Relaxed surfaces of SnLi2Pt (F-43m)

Miller indices refer to the conventional cell with roughly a = 6.2 Å. A slab's termination, or an adsorbate's site, needn't be the most stable one. Unless it was free, the lattice is the bulk crystal's, which may come from another functional.

A (111) slab (8 Li, 4 Pt and 4 Sn atoms), relaxed in r2SCAN+rVV10 with the first 6 atoms held:
16
Lattice="4.4423 0 0 -2.2212 3.8472 0 0 0 27.8818" pbc="T T F"
Pt 0 0 11.674
Sn 0 2.565 12.581
Li 2.221 1.282 13.488
Li 0 0 14.394
Pt 0 2.565 15.301
Sn 2.221 1.282 16.208
Li 0 2.565 7.174
Pt 2.221 1.282 8.343
Sn 0 0 8.847
Li 0 2.565 9.865
Li 2.221 1.282 10.857
Li 0 0 17.017
Li 0 2.565 17.983
Pt 2.221 1.282 18.975
Sn 0 0 19.705
Li 0 2.565 20.717

A (110) slab (14 Li, 7 Pt and 7 Sn atoms), relaxed in r2SCAN+rVV10:
28
Lattice="4.4423 0 0 0 6.2824 0 0 0 27.607" pbc="T T F"
Sn 0 0.091 7.019
Li 0 3.002 7.069
Li 2.221 4.816 7.149
Pt 2.221 1.439 7.445
Pt 0 4.758 9.225
Li 0 1.565 9.344
Sn 2.221 3.2 9.397
Li 2.221 6.256 9.484
Li 0 3.164 11.546
Pt 2.221 1.575 11.606
Sn 0 6.261 11.552
Li 2.221 4.717 11.659
Li 0 1.562 13.804
Sn 2.221 3.147 13.804
Pt 0 4.704 13.804
Li 2.221 6.28 13.804
Li 2.221 4.717 15.948
Pt 2.221 1.575 16.001
Li 0 3.164 16.061
Sn 0 6.261 16.055
Li 2.221 6.256 18.123
Sn 2.221 3.2 18.21
Li 0 1.565 18.263
Pt 0 4.758 18.382
Pt 2.221 1.439 20.162
Li 0 3.002 20.538
Li 2.221 4.816 20.458
Sn 0 0.091 20.588

A (331) slab (16 Li, 8 Pt and 8 Sn atoms), relaxed in r2SCAN+rVV10 with the first 12 atoms held:
32
Lattice="4.4423 0 0 2.2212 9.6818 0 0 0 25.4499" pbc="T T F"
Sn 4.442 7.134 10.743
Li 2.221 5.605 11.104
Li 4.442 4.077 11.464
Pt 2.221 2.548 11.824
Sn 4.442 1.019 12.184
Li 4.442 9.172 12.545
Li 2.221 7.644 12.905
Pt 4.442 6.115 13.265
Sn 2.221 4.586 13.626
Li 4.442 3.057 13.986
Li 2.221 1.529 14.346
Pt 0 0 14.707
Li 4.447 3 7.18
Pt 2.228 1.326 7.829
Sn 2.228 9.616 7.787
Li 4.449 8.082 8.142
Li 2.225 6.433 8.538
Sn 2.225 3.586 9.173
Pt 4.445 5.04 9.176
Li 4.445 2.013 9.656
Li 2.221 0.462 10.131
Pt 2.221 8.631 10.359
Sn 4.442 8.195 15.044
Li 2.221 6.63 15.37
Li 4.44 5.026 15.703
Pt 2.218 3.565 16.207
Sn 4.438 2.046 16.435
Li 2.217 0.567 16.98
Pt 4.435 6.945 17.339
Li 2.215 8.514 17.273
Sn 2.213 5.686 17.944
Li 4.433 4.06 18.301

A (221) slab (20 Li, 10 Pt and 10 Sn atoms), relaxed in r2SCAN+rVV10 with the first 16 atoms held:
40
Lattice="4.4423 0 0 0 13.327 0 0 0 25.2742" pbc="T T F"
Li 2.221 5.923 10.805
Pt 0 12.587 10.805
Li 0 4.442 11.328
Sn 2.221 11.106 11.328
Pt 2.221 2.962 11.852
Li 0 9.625 11.852
Sn 0 1.481 12.375
Li 2.221 8.144 12.375
Li 2.221 0 12.899
Pt 0 6.664 12.899
Sn 2.221 5.183 13.422
Li 0 11.846 13.422
Li 0 3.702 13.946
Pt 2.221 10.365 13.946
Li 2.221 2.221 14.469
Sn 0 8.885 14.469
Li 0 2.886 7.183
Pt 2.221 1.323 8.002
Sn 0 13.283 8.13
Li 2.221 6.626 8.192
Li 2.221 11.816 8.653
Pt 0 5.099 8.959
Sn 2.221 3.7 9.114
Li 0 10.218 9.228
Li 0 2.212 9.76
Pt 2.221 8.86 9.985
Sn 0 7.439 10.137
Li 2.221 0.717 10.396
Li 2.221 7.38 14.964
Pt 0 0.74 15.052
Li 0 5.853 15.427
Sn 2.221 12.589 15.455
Pt 2.221 4.452 16.101
Li 0 11.169 16.139
Sn 0 2.999 16.492
Li 2.221 9.471 16.6
Pt 0 7.905 16.887
Li 2.221 1.45 17.11
Sn 2.221 6.731 17.638
Li 0 5.186 18.142
